Relaxed point defects in AgTh2V3O12 (I41/amd)

Each is one defect in a periodic cell, named by the atoms that it adds and removes. Nearby atoms may have rearranged, and its site needn't be the most stable one. Unless it was free, the lattice is the bulk crystal's, which may come from another functional.

One O vacancy (Ag4O47Th8V12, charge +2), loosely relaxed in r2SCAN:
71
Lattice="-7.3299 -7.3299 0 7.3299 -7.3299 0 3.665 -3.665 9.6824" pbc="T T T"
V 0.026 -13.302 0.128
O 1.473 -9.171 0.196
O -1.421 -9.182 0.259
O 1.463 -2.095 0.398
O -1.4 -2.042 0.424
V -0.002 -5.514 0.711
Th 3.631 -9.16 0.937
Th -3.597 -9.138 0.969
O 3.68 -11.496 1.292
O -3.737 -6.782 1.296
O 3.761 -6.783 1.258
O 3.701 -4.169 1.277
O 0.014 -13.629 1.808
O -0.023 -6.798 1.846
O -0.005 -4.268 1.88
V 3.642 -12.797 2.41
Ag -0.008 -9.137 2.447
V 3.7 -5.478 2.373
Ag 7.324 -9.225 2.573
O 2.365 -9.138 2.947
O -4.928 -9.17 2.996
O -2.387 -9.197 3.005
O 4.907 -9.081 2.989
O 2.328 -12.73 3.518
O -2.367 -5.472 3.508
O 2.373 -5.487 3.468
O 4.995 -5.432 3.512
Th -0.02 -5.519 3.887
Th 0.019 -12.872 3.994
V -3.672 -9.139 4.144
V 3.629 -9.107 4.111
O -0.002 -10.636 4.468
O 7.312 -7.696 4.598
O 7.261 -10.643 4.658
O -0.024 -7.709 4.662
O 3.658 -10.556 5.046
O -3.683 -7.617 4.967
O 3.62 -7.633 5.058
O -3.696 -10.578 5.167
V -0.014 -9.211 5.515
V 7.284 -9.17 5.559
Th 3.657 -5.472 5.658
Th 3.669 -12.731 5.761
O 1.327 -5.446 6.109
O -1.328 -12.777 6.167
O 1.294 -12.785 6.177
O 6.025 -12.807 6.168
O -1.267 -9.253 6.682
O 1.266 -9.223 6.654
O 8.564 -9.177 6.69
O 6.02 -9.12 6.712
Ag 3.664 -16.253 7.059
Ag 3.645 -9.081 7.241
V 0.033 -5.464 7.241
V -0.021 -12.789 7.289
O 3.654 -14.01 7.75
O 3.657 -11.491 7.84
O 3.658 -6.367 7.777
O 0.066 -6.788 8.338
O -0.017 -14.111 8.371
O -0.052 -11.498 8.426
O 7.408 -11.5 8.381
Th 0.053 -9.129 8.712
Th 7.29 -9.13 8.717
O 3.727 -3.77 8.717
V 3.674 -12.79 8.951
V 3.694 -5.474 9.224
O 2.268 -16.166 9.375
O 5.101 -16.128 9.401
O 2.221 -9.126 9.42
O 5.136 -9.147 9.474

One Ag vacancy (Ag3O48Th8V12, charge -1), loosely relaxed in r2SCAN:
71
Lattice="-7.3299 -7.3299 0 7.3299 -7.3299 0 3.665 -3.665 9.6824" pbc="T T T"
O -1.479 -9.166 0.192
O 1.484 -9.161 0.191
O -1.474 -1.833 0.198
O 1.479 -1.836 0.199
V 0.001 -12.872 0.712
V -0.001 -5.448 0.711
Th -3.622 -9.16 0.959
Th 3.628 -9.164 0.956
O 3.666 -11.515 1.312
O -3.655 -6.809 1.312
O 3.668 -6.809 1.313
O 3.673 -4.185 1.314
O 0.004 -11.609 1.844
O -0.003 -6.713 1.842
O 0 -14.138 1.871
O 0.001 -4.184 1.873
V -3.662 -5.497 2.419
V 3.667 -5.497 2.419
Ag 0.004 -1.832 2.42
O -4.973 -9.159 2.966
O -2.446 -9.164 2.995
O 2.453 -9.161 2.993
O 4.98 -9.167 2.965
O 2.355 -12.822 3.523
O -2.35 -5.496 3.524
O 2.354 -5.5 3.523
O 4.979 -5.489 3.525
Th 0.004 -12.789 3.879
Th 0 -5.54 3.879
V -3.709 -9.162 4.127
V 3.715 -9.164 4.126
O -0.002 -10.646 4.648
O 7.334 -10.642 4.64
O 0.003 -7.68 4.649
O 7.329 -7.687 4.641
O -3.7 -7.686 5.049
O 3.708 -7.687 5.048
O -3.705 -10.636 5.054
O 3.702 -10.637 5.052
V -0.001 -9.163 5.529
V 7.331 -9.165 5.548
Th 3.668 -12.827 5.797
Th 3.668 -5.497 5.784
O -1.313 -12.827 6.159
O 1.317 -12.826 6.154
O 6.019 -12.831 6.155
O 1.319 -5.502 6.157
O -1.266 -9.162 6.7
O 1.266 -9.169 6.698
O 6.061 -9.169 6.706
O 8.601 -9.162 6.705
V 0.004 -12.826 7.259
Ag -3.657 -9.155 7.259
Ag 3.659 -9.169 7.258
V 0.003 -5.498 7.259
O 3.67 -14.093 7.82
O 3.663 -11.563 7.822
O 3.665 -6.768 7.812
O 3.67 -4.229 7.815
O 0.004 -14.143 8.361
O 0.004 -11.514 8.366
O 7.33 -11.512 8.363
O -0.003 -6.812 8.363
Th 0.002 -9.162 8.722
Th 7.331 -9.163 8.737
V 3.668 -12.829 8.993
V 3.668 -5.5 8.972
O 2.194 -16.528 9.465
O 5.141 -16.532 9.469
O 2.193 -9.121 9.464
O 5.141 -9.124 9.47

One Th vacancy (Ag4O48Th7V12, charge -4), loosely relaxed in r2SCAN:
71
Lattice="-7.3299 -7.3299 0 7.3299 -7.3299 0 3.665 -3.665 9.6824" pbc="T T T"
O -1.451 -9.095 0.183
O 1.482 -9.091 0.168
O -1.477 -1.897 0.169
O 1.453 -1.898 0.185
V 0.004 -12.817 0.646
V 0.002 -5.498 0.759
Th -3.663 -9.163 0.894
Th 3.667 -9.164 0.901
O 3.647 -11.492 1.308
O -3.689 -6.834 1.322
O 3.694 -6.834 1.304
O 3.691 -4.161 1.325
O 0 -14.191 1.571
O 0.007 -11.435 1.56
O 0.001 -6.784 1.888
O 0 -4.215 1.889
V 3.65 -12.825 2.434
V 3.68 -5.503 2.433
Ag -0.006 -9.434 2.537
Ag 7.341 -8.866 2.539
O -4.934 -9.189 2.949
O 4.937 -9.189 2.938
O -2.395 -9.135 2.949
O 2.4 -9.134 2.94
O 2.396 -12.824 3.511
O -2.344 -5.499 3.543
O 2.345 -5.497 3.543
O 4.934 -5.499 3.509
Th 0.001 -5.501 3.917
V -3.665 -9.163 4.096
V 3.67 -9.162 4.088
O 7.29 -10.723 4.687
O 0.072 -10.466 4.667
O 7.253 -7.87 4.671
O 0.039 -7.612 4.681
O -3.668 -10.615 5.036
O 3.674 -10.614 5.026
O -3.663 -7.711 5.035
O 3.664 -7.711 5.026
V 7.281 -9.224 5.607
V 0.047 -9.112 5.602
Th 3.583 -12.829 5.71
Th 3.751 -5.497 5.71
O 5.991 -12.833 6.187
O 1.344 -5.502 6.185
O -1.388 -12.841 6.319
O 1.394 -12.827 6.32
O -1.262 -9.16 6.738
O 8.592 -9.173 6.739
O 6.023 -9.194 6.816
O 1.307 -9.139 6.809
Ag 3.666 -16.493 7.303
V 0.002 -12.83 7.266
Ag 3.665 -9.163 7.284
V 0.003 -5.498 7.251
O 3.684 -14.083 7.786
O 3.679 -11.547 7.779
O 3.651 -6.781 7.78
O 3.653 -4.243 7.786
O 0.012 -14.136 8.415
O -0.012 -11.522 8.412
O 7.346 -11.521 8.365
O -0.011 -6.806 8.366
Th -0.03 -9.182 8.771
Th 7.367 -9.146 8.773
V 3.676 -12.813 8.936
V 3.659 -5.514 8.935
O 2.166 -16.485 9.356
O 5.174 -16.489 9.358
O 2.209 -9.165 9.517
O 5.128 -9.162 9.523

One Th vacancy (Ag4O48Th7V12, charge -3, atomic moments summing to 1 μB), loosely relaxed in r2SCAN:
71
Lattice="-7.3299 -7.3299 0 7.3299 -7.3299 0 3.665 -3.665 9.6824" pbc="T T T"
O -1.429 -9.115 0.224
O 1.465 -9.113 0.201
O -1.462 -1.872 0.197
O 1.43 -1.87 0.228
V 0.001 -12.813 0.688
V 0.001 -5.498 0.742
Th -3.663 -9.164 0.906
Th 3.668 -9.164 0.905
O 3.646 -11.496 1.295
O -3.688 -6.83 1.315
O 3.689 -6.833 1.294
O 3.686 -4.166 1.317
O -0.007 -14.175 1.645
O -0.001 -11.437 1.626
O 0.002 -6.78 1.877
O 0.001 -4.218 1.879
V 3.656 -12.823 2.431
V 3.672 -5.506 2.429
Ag -0.009 -9.51 2.565
Ag 7.35 -8.797 2.556
O 4.944 -9.185 2.936
O 2.398 -9.139 2.939
O -4.935 -9.185 2.958
O -2.392 -9.141 2.957
O 2.402 -12.826 3.507
O -2.338 -5.498 3.54
O 2.338 -5.498 3.541
O 4.927 -5.5 3.506
Th 0 -5.5 3.901
V -3.663 -9.163 4.105
V 3.673 -9.163 4.084
O 7.298 -10.681 4.635
O 0.088 -10.456 4.604
O 7.256 -7.878 4.606
O 0.034 -7.659 4.621
O -3.67 -10.609 5.048
O 3.678 -10.609 5.026
O -3.659 -7.717 5.048
O 3.663 -7.717 5.026
V 7.283 -9.219 5.595
V 0.053 -9.115 5.594
Th 3.581 -12.827 5.708
Th 3.755 -5.499 5.709
O 5.997 -12.838 6.168
O 1.337 -5.505 6.167
O -1.384 -12.839 6.323
O 1.391 -12.83 6.324
O -1.253 -9.175 6.724
O 8.589 -9.162 6.724
O 6.019 -9.191 6.786
O 1.317 -9.136 6.786
V 0.002 -5.501 7.242
Ag 3.664 -16.486 7.318
V 0.003 -12.83 7.273
Ag 3.664 -9.164 7.262
O 3.685 -14.089 7.791
O 3.681 -11.548 7.788
O 3.653 -6.778 7.79
O 3.651 -4.236 7.79
O 0.007 -14.137 8.424
O -0.005 -11.522 8.421
O 7.339 -11.522 8.357
O -0.009 -6.808 8.359
Th -0.031 -9.183 8.771
Th 7.365 -9.146 8.774
V 3.676 -12.817 8.94
V 3.659 -5.507 8.939
O 2.182 -16.488 9.39
O 5.145 -16.49 9.385
O 2.207 -9.166 9.499
O 5.126 -9.162 9.502

One V vacancy (Ag4O48Th8V11, charge -5), relaxed in r2SCAN:
71
Lattice="-7.3299 -7.3299 0 7.3299 -7.3299 0 3.665 -3.665 9.6824" pbc="T T T"
O -1.331 -9.159 0.224
O 1.508 -9.172 0.164
O -1.515 -1.818 0.161
O 1.325 -1.829 0.226
Th -3.668 -9.161 0.576
V 0.001 -5.497 0.762
V 0.001 -12.826 0.91
Th 3.662 -9.162 0.884
O 3.733 -11.474 1.275
O 3.602 -6.85 1.274
O -3.591 -6.808 1.434
O 3.594 -4.187 1.434
O 0.007 -6.777 1.913
O -0.006 -4.217 1.914
O 0.002 -14.119 2.012
O -0.002 -11.532 2.01
Ag -0.027 -9.189 2.42
V 3.613 -5.549 2.42
V -3.613 -5.446 2.42
Ag 0.028 -1.804 2.419
O -4.957 -9.16 2.829
O -2.371 -9.163 2.831
O 2.387 -9.155 2.928
O 4.946 -9.167 2.926
O 2.355 -12.755 3.406
O 4.976 -5.57 3.406
O 2.313 -5.561 3.566
O -2.312 -5.431 3.565
V -3.664 -9.161 3.931
Th 0.001 -5.499 3.956
V 3.668 -9.162 4.078
Th 0.001 -12.828 4.264
O 0.003 -10.492 4.616
O 7.334 -7.835 4.618
O 7.345 -10.676 4.678
O -0.01 -7.652 4.679
O -3.676 -10.599 4.913
O -3.652 -7.723 4.913
O 3.67 -10.594 5.02
O 3.663 -7.73 5.02
V 7.348 -9.214 5.616
V -0.013 -9.115 5.616
Th 3.556 -12.87 5.723
Th 3.775 -5.453 5.724
O 1.478 -12.854 5.889
O -1.476 -12.796 5.889
O 6.011 -12.831 6.166
O 1.319 -5.497 6.167
O 6.059 -9.197 6.734
O 8.645 -9.195 6.735
O -1.311 -9.133 6.733
O 1.276 -9.13 6.735
Ag -3.663 -9.161 7.263
Ag 3.667 -9.161 7.261
V 0 -5.497 7.261
O 3.694 -14.138 7.791
O 3.697 -11.552 7.788
O 3.631 -6.769 7.789
O 3.633 -4.183 7.789
O 7.329 -11.508 8.355
O -0.006 -6.816 8.354
O 0.029 -14.303 8.634
O -0.03 -11.35 8.634
Th -0.042 -9.272 8.8
Th 7.375 -9.052 8.8
V 3.712 -12.84 8.908
V 3.613 -5.48 8.908
O 2.236 -9.159 9.5
O 5.097 -9.166 9.502
O 2.23 -16.503 9.607
O 5.104 -16.479 9.61

One interstitial O atom (Ag4O49Th8V12, charge -2), loosely relaxed in r2SCAN:
73
Lattice="-7.3299 -7.3299 0 7.3299 -7.3299 0 3.665 -3.665 9.6824" pbc="T T T"
O -1.509 -9.217 0.197
O 1.425 -9.155 0.217
O -1.534 -1.893 0.154
O 1.392 -1.819 0.232
V 0.06 -12.869 0.703
V 0.058 -5.376 0.698
O -2.95 -6.699 0.933
Th 3.607 -9.302 0.951
Th -3.733 -8.936 1.035
O 3.513 -11.658 1.285
O 3.701 -6.844 1.325
O 3.756 -4.175 1.335
O 0.131 -11.583 1.835
O -0.047 -6.7 1.792
O -0.103 -14.112 1.867
O -0.006 -4.162 1.915
Ag -0.046 -9.167 2.38
O -4.732 -7.237 2.365
V -3.752 -5.811 2.36
V 3.687 -5.5 2.413
Ag 0.098 -1.782 2.437
O 4.963 -9.224 2.92
O 2.42 -9.252 3.015
O -2.425 -9.051 3.019
O -4.936 -9.628 3.128
O -2.424 -5.756 3.535
O 2.349 -5.486 3.523
O 5.008 -5.498 3.514
O 2.383 -12.516 3.712
Th 0.114 -12.841 3.896
Th -0.069 -5.521 3.871
V 3.737 -9.197 4.119
V -3.672 -9.253 4.195
O -0.069 -10.641 4.625
O 7.355 -7.751 4.632
O 0.056 -7.711 4.572
O 7.235 -10.68 4.703
O 3.735 -7.696 4.982
O 3.849 -10.584 5.135
O -3.852 -7.798 5.138
O -3.418 -10.666 5.165
V 0.017 -9.165 5.534
V 7.318 -9.194 5.592
Th 3.622 -12.858 5.697
Th 3.673 -5.521 5.747
O -1.324 -12.9 6.127
O 5.993 -12.869 6.141
O 1.297 -5.505 6.149
O 1.297 -12.853 6.203
O 1.322 -9.205 6.641
O 8.609 -9.229 6.716
O -1.219 -9.084 6.705
O 6.077 -9.115 6.774
V 7.306 -12.819 7.247
Ag 3.729 -9.189 7.224
V -0.045 -12.858 7.276
Ag -3.595 -9.166 7.305
O 3.655 -14.12 7.812
O 3.6 -11.58 7.8
O 3.701 -6.758 7.768
O 3.602 -4.232 7.812
O -0.1 -11.503 8.313
O -0.043 -14.148 8.397
O 7.282 -11.51 8.351
O -0.027 -6.806 8.357
Th 0.134 -9.157 8.763
Th 7.404 -9.148 8.795
V 3.619 -5.51 8.947
V 3.616 -12.846 8.952
O 2.429 -8.868 9.261
O 2.274 -16.468 9.43
O -2.134 -9.346 9.482
O 5.252 -9.069 9.579

One interstitial Ag atom (Ag5O48Th8V12, charge +1), loosely relaxed in r2SCAN:
73
Lattice="-7.3299 -7.3299 0 7.3299 -7.3299 0 3.665 -3.665 9.6824" pbc="T T T"
O -1.417 -9.149 0.146
O 1.498 -9.138 0.127
O -1.438 -1.847 0.245
O 1.518 -1.787 0.231
V -0.028 -12.627 0.699
V 0.08 -5.654 0.699
Th -3.543 -9.185 0.908
Th 3.617 -9.091 0.908
O 3.724 -11.467 1.333
O -3.657 -6.806 1.342
O 3.707 -6.77 1.3
O 3.691 -4.176 1.29
O -0.245 -13.91 1.836
O 0.28 -4.365 1.825
O 0.023 -11.406 1.899
O 0.015 -6.869 1.908
V 3.694 -12.797 2.422
Ag 6.426 -10.064 2.427
Ag 0.026 -9.135 2.426
Ag -6.3 -8.126 2.412
V 3.691 -5.47 2.42
O -2.243 -9.146 2.945
O 2.292 -9.142 2.932
O -4.75 -9.392 3.002
O 4.791 -8.881 3.016
O 2.356 -12.818 3.502
O 2.392 -5.459 3.542
O -2.307 -5.434 3.51
O 4.983 -5.467 3.554
Th -0.024 -12.708 3.933
Th 0.069 -5.547 3.926
V -3.468 -9.187 4.142
V 3.503 -9.08 4.145
O 7.32 -10.604 4.601
O 7.379 -7.646 4.608
O 0.011 -10.584 4.701
O 0.02 -7.664 4.715
O 3.615 -10.583 4.991
O -3.581 -7.676 4.97
O -3.425 -10.599 5.135
O 3.439 -7.658 5.122
V 7.348 -9.127 5.53
V 0.017 -9.128 5.635
Th 3.69 -12.797 5.731
Th 3.687 -5.47 5.817
O 1.336 -12.794 6.144
O -1.288 -12.808 6.161
O 6.044 -12.793 6.154
O 1.336 -5.454 6.152
O 8.619 -9.171 6.676
O 6.079 -9.093 6.68
O -1.25 -9.128 6.786
O 1.289 -9.146 6.777
V 0.032 -12.794 7.261
V 7.355 -12.802 7.263
Ag -3.647 -9.144 7.262
Ag 3.694 -9.133 7.266
O 3.702 -14.076 7.739
O 3.681 -11.535 7.747
O 3.733 -6.752 7.843
O 3.654 -4.208 7.851
O 0.021 -14.114 8.363
O 0.035 -11.491 8.379
O 7.377 -11.488 8.371
O 0.032 -6.784 8.37
Th 7.354 -9.14 8.714
Th 0.03 -9.136 8.797
V 3.7 -12.808 8.889
V 3.701 -5.483 8.992
O 2.227 -16.235 9.387
O 5.166 -9.387 9.404
O 2.244 -9.206 9.532
O 5.147 -16.411 9.552

One interstitial Th atom (Ag4O48Th9V12, charge +4), loosely relaxed in r2SCAN:
73
Lattice="-7.3299 -7.3299 0 7.3299 -7.3299 0 3.665 -3.665 9.6824" pbc="T T T"
O 1.71 -9.055 0.041
O -5.598 -9.044 0.153
O -1.151 -9.043 0.187
O 1.32 -13.283 0.265
O -0.941 -1.539 0.513
V -0.172 -12.527 0.746
V 0.041 -5.623 0.68
Th -3.2 -9.32 0.85
Th 3.746 -9.097 0.905
O 3.734 -6.8 1.242
O 3.612 -11.57 1.336
O 3.634 -4.222 1.293
O -3.734 -6.969 1.37
O 0.267 -4.319 1.798
O 0.053 -11.289 1.896
O 0.003 -6.826 1.898
O -0.644 -13.707 1.958
Th -6.352 -7.929 2.048
V -3.726 -5.582 2.41
V 3.657 -5.533 2.4
Ag 6.222 -10.308 2.536
Ag 0.08 -9.04 2.472
O 2.316 -9.112 2.816
O -4.755 -9.267 2.86
O -2.212 -9.316 2.995
O 4.804 -8.929 3.059
O 2.148 -13.125 3.325
O 2.339 -5.6 3.49
O -2.413 -5.508 3.514
O 4.895 -5.474 3.616
Th 0.046 -5.57 3.928
Th -0.141 -12.491 4.032
V -3.505 -9.264 4.122
V 3.435 -9.172 4.112
O 7.545 -7.694 4.267
O 7.402 -10.579 4.576
O 3.417 -10.743 4.825
O -0.098 -10.469 4.784
O -0.09 -7.631 4.771
O -3.556 -7.789 4.986
O -3.599 -10.668 5.075
O 3.352 -7.816 5.174
V 7.416 -9.08 5.433
Th 3.7 -12.883 5.733
V -0.098 -9.041 5.749
Th 3.647 -5.598 5.745
O 1.319 -12.81 6.078
O 1.337 -5.503 6.111
O -1.295 -12.837 6.193
O 6.06 -12.776 6.186
O 6.113 -8.982 6.532
O 8.643 -9.119 6.606
O 1.198 -9.096 6.847
O -1.35 -9.072 6.932
Ag 3.651 -9.173 7.237
Ag 3.622 -16.505 7.312
V 0.069 -12.813 7.259
V 0.067 -5.503 7.268
O 3.79 -11.516 7.65
O 3.761 -4.25 7.746
O 3.827 -14.069 7.776
O 3.687 -6.812 7.882
O 0.142 -14.141 8.349
O 7.554 -11.501 8.347
O 0.179 -11.52 8.374
O 0.159 -6.789 8.425
Th 7.279 -9.168 8.633
V 3.9 -12.735 8.841
Th -0.017 -9.18 8.846
V 3.87 -5.478 8.902
O 2.187 -16.065 9.327
O 5.102 -9.369 9.337
O 2.165 -9.226 9.577

One interstitial V atom (Ag4O48Th8V13, charge +5), loosely relaxed in r2SCAN:
73
Lattice="-7.3299 -7.3299 0 7.3299 -7.3299 0 3.665 -3.665 9.6824" pbc="T T T"
O -1.629 -5.641 0.027
O -1.412 -9.018 0.121
O 1.462 -9.081 0.176
O -1.476 -1.674 0.221
V -0.071 -12.503 0.644
V -0.032 -5.611 0.699
Th -3.407 -9.27 0.862
Th 3.572 -9.121 0.935
O 1.326 -1.38 0.858
O 3.578 -6.776 1.234
O 3.528 -11.557 1.398
O -4.077 -6.943 1.357
O 3.54 -4.166 1.373
O 0.199 -13.89 1.796
O -0.066 -11.366 1.932
O 0.086 -6.852 1.865
O 0.093 -4.342 1.855
V 1.417 -15.072 2.421
V 3.584 -12.907 2.422
Ag 6.835 -9.651 2.432
Ag 0.049 -9.107 2.4
V 3.63 -5.535 2.423
O -2.207 -9.234 2.914
O 2.299 -9.069 2.977
O 4.809 -9.079 2.992
O -4.732 -8.965 3.042
O -2.396 -5.63 3.446
O 2.215 -13.253 3.483
O 4.997 -5.625 3.473
O 2.386 -5.593 3.608
Th 0.041 -5.592 3.907
Th -0.108 -12.567 3.977
O 7.776 -7.844 3.977
V 3.536 -9.201 4.145
V -3.347 -9.238 4.198
O 7.494 -10.644 4.634
O 0.128 -10.571 4.718
O 0.067 -7.702 4.661
O 3.496 -10.804 4.804
O -3.462 -10.737 4.986
O -3.343 -7.847 5.159
O 3.581 -7.839 5.252
V 7.574 -9.137 5.413
V 0.101 -9.102 5.649
Th 3.692 -12.867 5.77
Th 3.647 -5.627 5.861
O -1.315 -12.881 6.116
O 1.28 -12.903 6.143
O 6.042 -12.837 6.101
O 1.342 -5.531 6.206
O 6.232 -8.938 6.42
O 8.74 -9.17 6.633
O -1.22 -9.15 6.725
O 1.324 -9.075 6.843
V -0.02 -12.847 7.263
Ag -3.645 -9.149 7.259
Ag 3.715 -9.104 7.268
V -0.011 -5.508 7.263
O 3.75 -11.496 7.674
O 3.675 -14.039 7.804
O 3.652 -4.094 7.895
O 3.887 -6.601 8.107
O 7.305 -11.483 8.318
O -0.053 -14.142 8.41
O -0.075 -11.545 8.378
O -0.012 -6.783 8.426
Th 7.207 -9.179 8.669
Th -0.036 -9.134 8.756
V 3.724 -12.714 8.873
V 3.692 -5.258 9.117
O 4.996 -9.24 9.276
O 4.982 -16.163 9.364
O 2.095 -16.28 9.537

One interstitial V atom (Ag4O48Th8V13, charge +4, atomic moments summing to 0.9 μB), loosely relaxed in r2SCAN:
73
Lattice="-7.3299 -7.3299 0 7.3299 -7.3299 0 3.665 -3.665 9.6824" pbc="T T T"
O -1.418 -9.005 0.117
O 1.472 -9.08 0.171
O -1.477 -1.687 0.221
V -0.092 -12.543 0.667
V -0.014 -5.595 0.686
O -5.976 -8.675 0.83
Th -3.417 -9.287 0.89
Th 3.579 -9.133 0.945
O 3.577 -6.797 1.246
O 3.553 -4.2 1.347
O 3.554 -11.555 1.388
O -4.013 -6.945 1.372
O 0.05 -13.89 1.816
O 0.122 -4.331 1.845
O -0.115 -11.361 1.914
O 0.073 -6.839 1.853
V 1.43 -15.059 2.431
Ag 6.826 -9.66 2.423
Ag 0.065 -9.088 2.408
V -3.735 -5.571 2.422
V 3.619 -5.546 2.424
O -2.203 -9.27 2.928
O -4.733 -9.122 3.019
O 2.312 -9.082 2.987
O 4.819 -9.054 3.004
O 2.209 -13.207 3.458
O -2.392 -5.606 3.46
O 4.968 -5.619 3.494
O 2.368 -5.587 3.599
Th 0.031 -5.583 3.896
Th -0.126 -12.567 3.95
O 7.808 -7.818 4.005
V -3.386 -9.258 4.172
V 3.551 -9.184 4.159
O 7.469 -10.646 4.631
O 0.145 -10.573 4.724
O 0.071 -7.689 4.671
O 3.53 -10.777 4.842
O -3.454 -10.748 5.02
O -3.398 -7.831 5.099
O 3.576 -7.812 5.252
V 7.571 -9.131 5.4
V 0.096 -9.102 5.646
Th 3.678 -12.875 5.761
Th 3.651 -5.591 5.875
O -1.315 -12.881 6.114
O 1.285 -12.901 6.147
O 6.034 -12.844 6.106
O 1.335 -5.527 6.207
O 6.233 -8.923 6.413
O 8.74 -9.176 6.616
O -1.223 -9.147 6.727
O 1.317 -9.077 6.84
V -0.019 -12.847 7.259
Ag -3.63 -9.128 7.259
Ag 3.725 -9.096 7.264
V -0.017 -5.515 7.264
O 3.746 -11.505 7.681
O 3.675 -14.044 7.803
O 3.656 -4.085 7.912
O 3.913 -6.59 8.118
O 7.304 -11.492 8.32
O -0.051 -14.143 8.406
O -0.074 -11.543 8.37
O -0.016 -6.793 8.423
Th 7.24 -9.177 8.662
Th -0.045 -9.149 8.767
V 3.721 -12.721 8.881
V 3.704 -5.251 9.132
O 5.021 -9.245 9.275
O 4.999 -16.206 9.423
O 2.086 -16.284 9.497
O 2.064 -9.267 9.671

O in place of one Ag atom (Ag3O49Th8V12, charge -1), loosely relaxed in r2SCAN:
72
Lattice="-7.3299 -7.3299 0 7.3299 -7.3299 0 3.665 -3.665 9.6824" pbc="T T T"
O -1.444 -1.832 0.214
O 1.439 -1.838 0.206
V 0.028 -12.899 0.74
V 0.021 -5.427 0.746
O -0.676 -9.138 0.903
Th -3.774 -9.157 1.008
Th 3.719 -9.166 0.972
O 3.684 -11.519 1.331
O -3.652 -6.815 1.337
O 3.68 -6.806 1.322
O 3.674 -4.177 1.328
O 0.008 -14.166 1.899
O 0.056 -11.647 1.88
O 0.052 -6.675 1.891
O -0.003 -4.157 1.901
V -3.655 -5.5 2.436
V 3.673 -5.494 2.425
Ag 7.296 -9.161 2.477
O -5.053 -9.154 3.02
O -2.531 -9.158 3.001
O 2.468 -9.17 2.973
O 4.994 -9.169 3.018
O 2.364 -12.825 3.545
O 2.363 -5.494 3.532
O 4.982 -5.487 3.532
O -2.351 -5.501 3.554
Th 0.009 -12.791 3.909
Th 0.005 -5.53 3.916
V 3.698 -9.168 4.143
V -3.763 -9.154 4.162
O -0.02 -10.644 4.658
O 7.333 -10.637 4.675
O 0.008 -7.685 4.659
O 7.304 -7.678 4.673
O -3.73 -10.629 5.076
O 3.676 -10.639 5.068
O -3.728 -7.682 5.08
O 3.678 -7.692 5.059
V -0.002 -9.164 5.541
V 7.321 -9.157 5.577
Th 3.668 -12.825 5.808
Th 3.663 -5.499 5.768
O -1.329 -12.822 6.143
O 1.324 -5.502 6.137
O 1.311 -12.822 6.197
O 6.026 -12.83 6.192
O 1.271 -9.192 6.706
O 6.057 -9.18 6.738
O -1.26 -9.143 6.719
O 8.603 -9.13 6.72
Ag 3.686 -16.487 7.296
V -0.034 -12.824 7.274
Ag 3.661 -9.17 7.288
V 0.035 -5.494 7.277
O 3.731 -14.115 7.825
O 3.717 -11.541 7.835
O 3.649 -6.776 7.799
O 3.658 -4.226 7.803
O -0.095 -14.146 8.362
O -0.091 -11.508 8.37
O 7.446 -11.491 8.35
O 0.116 -6.825 8.355
Th 0.024 -9.162 8.733
Th 7.352 -9.158 8.752
V 3.656 -5.502 8.943
V 3.814 -12.829 8.966
O 5.164 -16.562 9.493
O 2.214 -16.527 9.499
O 2.211 -9.135 9.5
O 5.159 -9.093 9.501
O 1.921 -12.871 9.568
O 5.398 -12.825 9.639

O in place of one Th atom (Ag4O49Th7V12, charge -2), loosely relaxed in r2SCAN:
72
Lattice="-7.3299 -7.3299 0 7.3299 -7.3299 0 3.665 -3.665 9.6824" pbc="T T T"
O -1.518 -1.789 0.109
O -1.466 -8.898 0.168
O 1.477 -8.879 0.191
O 1.336 -1.766 0.349
V -0.008 -12.604 0.799
V 0.015 -5.285 0.801
Th -3.619 -9.139 0.884
Th 3.627 -9.137 0.921
O 3.591 -11.482 1.342
O 0.046 -11.006 1.281
O -3.618 -6.812 1.328
O 3.627 -6.797 1.256
O 3.696 -4.14 1.32
O 6.826 -7.058 1.77
O 0.009 -6.64 1.839
O 0.045 -4.073 2.04
Ag 0.185 -1.668 2.335
V 3.625 -5.488 2.415
O 0.015 -13.337 2.509
V 3.691 -12.811 2.464
Ag 0.017 -9.451 2.744
O -2.291 -9.203 2.914
O 4.884 -9.189 2.94
O -4.832 -9.17 2.956
O 2.335 -9.181 2.96
O 2.441 -12.864 3.547
O 4.886 -5.519 3.483
O -2.307 -5.45 3.572
O 2.322 -5.491 3.566
Th 0.006 -5.627 3.956
V -3.553 -9.183 4.089
V 3.63 -9.189 4.1
O 7.328 -8.194 4.356
O 0.003 -7.873 4.51
O 7.412 -10.905 4.93
O -0.106 -10.657 4.955
O -3.607 -10.618 5.038
O 3.656 -10.627 5.04
O -3.528 -7.741 5.038
O 3.619 -7.742 5.05
V 7.366 -9.318 5.605
V -0.038 -9.194 5.704
Th 3.753 -5.523 5.698
Th 3.604 -12.847 5.753
O 6.015 -12.984 6.176
O 1.344 -5.722 6.208
O -1.38 -13.013 6.289
O 1.388 -12.909 6.329
O 6.074 -9.149 6.757
O 8.643 -9.085 6.767
O 1.257 -9.165 6.865
O -1.307 -9.068 6.893
V -0.015 -12.836 7.249
Ag 3.634 -16.434 7.272
Ag 3.681 -9.117 7.292
V 0.005 -5.544 7.266
O 3.695 -11.483 7.742
O 3.664 -4.194 7.748
O 3.687 -6.742 7.823
O 3.703 -14.022 7.865
O 7.353 -11.49 8.287
O -0.096 -11.498 8.38
O 0.006 -14.107 8.46
O -0.072 -6.792 8.457
Th 7.335 -9.12 8.765
Th -0.001 -9.164 8.85
V 3.632 -5.44 8.916
V 3.682 -12.694 8.958
O 2.218 -16.445 9.506
O 5.114 -8.949 9.52
O 5.089 -16.622 9.622
O 2.221 -8.923 9.565
